Relaxed structures: P-3m1 BaMg2Bi2(0001) on P63mc CdS(0001)A

3 cells of BaMg2Bi2(0001) on 4 of CdS(0001)A, with [01-10] along [11-20]; the film is strained by −1.4% and −1.4% in the plane and +1.0% along its normal. The learned potential PET-MAD placed the film on the substrate, for up to three pairs of terminations. DFT then relaxed up to 6 Å on each side of the interface, with the rest of the substrate held and the rest of the film rigid, and the same atoms of each slab alone.

The interface (9 Ba, 18 Bi, 28 Cd, 18 Mg and 28 S atoms), relaxed in r2SCAN+rVV10:
101
Lattice="8.2985 0 0 -4.1492 7.1867 0 0 0 60.48" pbc="T T F"
Cd -0.062 2.398 6.844
S 4.138 4.802 7.775
S 1.906 1.29 8.14
S 6.316 1.287 8.139
S -0.014 4.655 8.141
Cd 4.098 2.542 8.799
Cd 2.188 5.937 8.799
Cd -2.219 5.955 8.816
Cd -0.033 2.427 9.545
S 4.149 2.393 11.409
S -2.072 5.99 11.42
S 2.072 5.99 11.413
S 0.002 2.389 11.917
Cd 2.075 1.198 12.335
Cd 6.224 1.198 12.335
Cd 0 4.791 12.335
Cd 4.149 4.791 12.335
S 2.075 1.198 14.876
S 6.224 1.198 14.876
S 0 4.791 14.876
S 4.149 4.791 14.876
Cd 0 2.396 15.715
Cd 4.149 2.396 15.715
Cd -2.075 5.989 15.715
Cd 2.075 5.989 15.715
S 0 2.396 18.256
S 4.149 2.396 18.256
S -2.075 5.989 18.256
S 2.075 5.989 18.256
Cd 2.075 1.198 19.096
Cd 6.224 1.198 19.096
Cd 0 4.791 19.096
Cd 4.149 4.791 19.096
S 2.075 1.198 21.637
S 6.224 1.198 21.637
S 0 4.791 21.637
S 4.149 4.791 21.637
Cd 0 2.396 22.476
Cd 4.149 2.396 22.476
Cd -2.075 5.989 22.476
Cd 2.075 5.989 22.476
S 4.207 2.316 25.022
S 0.053 2.475 25.021
S -2.165 5.984 25.022
S 2.079 5.987 24.971
Cd 2.083 1.197 25.826
Cd 6.338 1.169 25.838
Cd 4.072 4.712 25.844
Cd -0.028 4.898 25.836
S 6.521 1.046 28.351
S 2.108 1.192 28.434
S 3.907 4.629 28.359
S 0.006 5.083 28.351
Cd 4.394 2.238 29.12
Cd 0.061 2.644 29.122
Cd -2.293 5.877 29.124
Mg 2.087 5.98 29.633
Mg 2.116 1.19 31.113
Mg -2.031 3.588 31.475
Bi 4.924 1.089 31.804
Bi 0.81 3.678 31.798
Bi 4.776 6.004 31.814
Ba -0.625 1.184 34.072
Ba 3.482 3.58 34.075
Ba -0.64 6.008 34.076
Bi 2.123 1.196 36.283
Bi -2.026 3.592 36.283
Bi 2.123 5.987 36.283
Mg 4.889 1.196 37.234
Mg 0.74 3.591 37.234
Mg -3.409 5.987 37.234
Mg 2.122 1.194 39.239
Mg -2.028 3.59 39.239
Mg 2.122 5.985 39.239
Bi 4.889 1.195 40.19
Bi 0.739 3.591 40.19
Bi -3.41 5.987 40.19
Ba -0.643 1.196 42.403
Ba 3.506 3.591 42.403
Ba -0.643 5.987 42.403
Bi 2.123 1.196 44.616
Bi -2.026 3.592 44.616
Bi 2.123 5.987 44.616
Mg 4.889 1.196 45.567
Mg 0.74 3.591 45.567
Mg -3.409 5.987 45.567
Mg 2.122 1.194 47.572
Mg -2.028 3.59 47.572
Mg 2.122 5.985 47.572
Bi 4.889 1.195 48.524
Bi 0.739 3.591 48.524
Bi -3.41 5.987 48.524
Ba -0.642 1.198 50.752
Ba 3.507 3.594 50.752
Ba -0.642 5.99 50.752
Bi 2.12 1.195 53.072
Bi -2.029 3.59 53.072
Bi 2.12 5.986 53.072
Mg 4.884 1.196 53.668
Mg 0.735 3.592 53.668
Mg -3.415 5.987 53.668

The strained slab of P-3m1 BaMg2Bi2(0001) alone (9 Ba, 18 Bi and 18 Mg atoms), relaxed in r2SCAN+rVV10:
45
Lattice="8.2985 0 0 -4.1492 7.1867 0 0 0 35.84" pbc="T T F"
Mg 2.128 1.19 6.653
Mg -2.021 3.586 6.653
Mg 2.128 5.982 6.652
Bi 4.895 1.194 7.265
Bi 0.747 3.589 7.264
Bi -3.402 5.984 7.265
Ba -0.636 1.194 9.593
Ba 3.513 3.589 9.593
Ba -0.636 5.985 9.593
Bi 2.13 1.195 11.805
Bi -2.019 3.591 11.805
Bi 2.13 5.986 11.805
Mg 4.896 1.195 12.756
Mg 0.747 3.591 12.756
Mg -3.402 5.986 12.756
Mg 2.129 1.193 14.761
Mg -2.02 3.589 14.761
Mg 2.129 5.984 14.761
Bi 4.896 1.194 15.712
Bi 0.747 3.59 15.712
Bi -3.403 5.986 15.712
Ba -0.636 1.195 17.925
Ba 3.513 3.59 17.925
Ba -0.636 5.986 17.925
Bi 2.13 1.195 20.138
Bi -2.019 3.591 20.138
Bi 2.13 5.986 20.138
Mg 4.896 1.195 21.089
Mg 0.747 3.591 21.089
Mg -3.402 5.986 21.089
Mg 2.129 1.193 23.094
Mg -2.02 3.589 23.094
Mg 2.129 5.984 23.094
Bi 4.896 1.194 24.045
Bi 0.747 3.59 24.045
Bi -3.403 5.986 24.045
Ba -0.635 1.198 26.273
Ba 3.514 3.593 26.273
Ba -0.635 5.989 26.273
Bi 2.127 1.194 28.594
Bi -2.022 3.59 28.594
Bi 2.127 5.985 28.594
Mg 4.891 1.196 29.19
Mg 0.742 3.591 29.19
Mg -3.408 5.987 29.19

The interface (9 Ba, 18 Bi, 28 Cd, 18 Mg and 28 S atoms), relaxed in r2SCAN+rVV10:
101
Lattice="8.2985 0 0 -4.1492 7.1867 0 0 0 60.48" pbc="T T F"
S 2.058 1.144 7.149
S -0.062 4.819 7.151
S 4.183 4.824 7.153
Cd 0.375 2.621 8.134
Cd 3.745 2.622 8.129
Cd 2.059 5.546 8.129
Cd -2.087 5.992 8.11
S -0.014 2.397 10.624
S 4.146 2.396 10.621
S 2.067 5.999 10.62
S -2.083 5.993 10.675
Cd 2.066 1.191 11.456
Cd 6.214 1.201 11.456
Cd -0.017 4.802 11.456
Cd 4.15 4.799 11.456
S 2.075 1.198 13.997
S 6.224 1.198 13.997
S 0 4.791 13.997
S 4.149 4.791 13.997
Cd 0 2.396 14.837
Cd 4.149 2.396 14.837
Cd -2.075 5.989 14.837
Cd 2.075 5.989 14.837
S 0 2.396 17.378
S 4.149 2.396 17.378
S -2.075 5.989 17.378
S 2.075 5.989 17.378
Cd 2.075 1.198 18.217
Cd 6.224 1.198 18.217
Cd 0 4.791 18.217
Cd 4.149 4.791 18.217
S 2.075 1.198 20.758
S 6.224 1.198 20.758
S 0 4.791 20.758
S 4.149 4.791 20.758
Cd 0 2.396 21.598
Cd 4.149 2.396 21.598
Cd -2.075 5.989 21.598
Cd 2.075 5.989 21.598
S 0 2.396 24.139
S 4.149 2.396 24.139
S -2.075 5.989 24.139
S 2.075 5.989 24.139
Cd 4.146 4.793 24.803
Cd 2.088 1.19 24.95
Cd 6.207 1.187 24.965
Cd 0 4.811 24.966
S 4.168 4.775 27.305
S 6.167 1.084 27.578
S 2.181 1.175 27.57
S -0.005 4.898 27.58
Cd -0.008 2.401 27.826
Cd 4.227 2.588 28.496
Cd -2.263 5.912 28.497
Cd 2.283 5.801 28.572
Mg 6.234 1.134 30.335
Mg 2.093 1.236 30.266
Mg -0.027 4.817 30.345
S -0.004 2.398 30.5
Bi 4.196 2.701 31.379
Bi 2.301 5.806 31.443
Bi -2.373 5.878 31.378
Ba -0.024 2.389 33.588
Ba -0.005 7.171 33.616
Ba 4.136 4.778 34.005
Bi 2.754 2.386 35.959
Bi -1.395 4.782 35.959
Bi 2.754 7.177 35.959
Mg 5.52 2.386 36.91
Mg 1.371 4.781 36.91
Mg -2.778 7.177 36.91
Mg 2.753 2.384 38.915
Mg -1.396 4.779 38.915
Mg 2.753 7.175 38.915
Bi 5.52 2.385 39.866
Bi 1.37 4.781 39.866
Bi -2.779 7.176 39.866
Ba -0.012 2.385 42.079
Ba 4.137 4.781 42.079
Ba -0.012 7.177 42.079
Bi 2.754 2.386 44.293
Bi -1.395 4.782 44.293
Bi 2.754 7.177 44.293
Mg 5.52 2.386 45.244
Mg 1.371 4.781 45.244
Mg -2.778 7.177 45.244
Mg 2.753 2.384 47.249
Mg -1.396 4.779 47.249
Mg 2.753 7.175 47.249
Bi 5.52 2.385 48.2
Bi 1.37 4.781 48.2
Bi -2.779 7.176 48.2
Ba -0.011 2.388 50.428
Ba 4.138 4.784 50.428
Ba -0.011 7.179 50.428
Bi 2.751 2.385 52.749
Bi -1.398 4.78 52.749
Bi 2.751 7.176 52.749
Mg 5.515 2.386 53.345
Mg 1.365 4.782 53.345
Mg -2.784 7.177 53.345
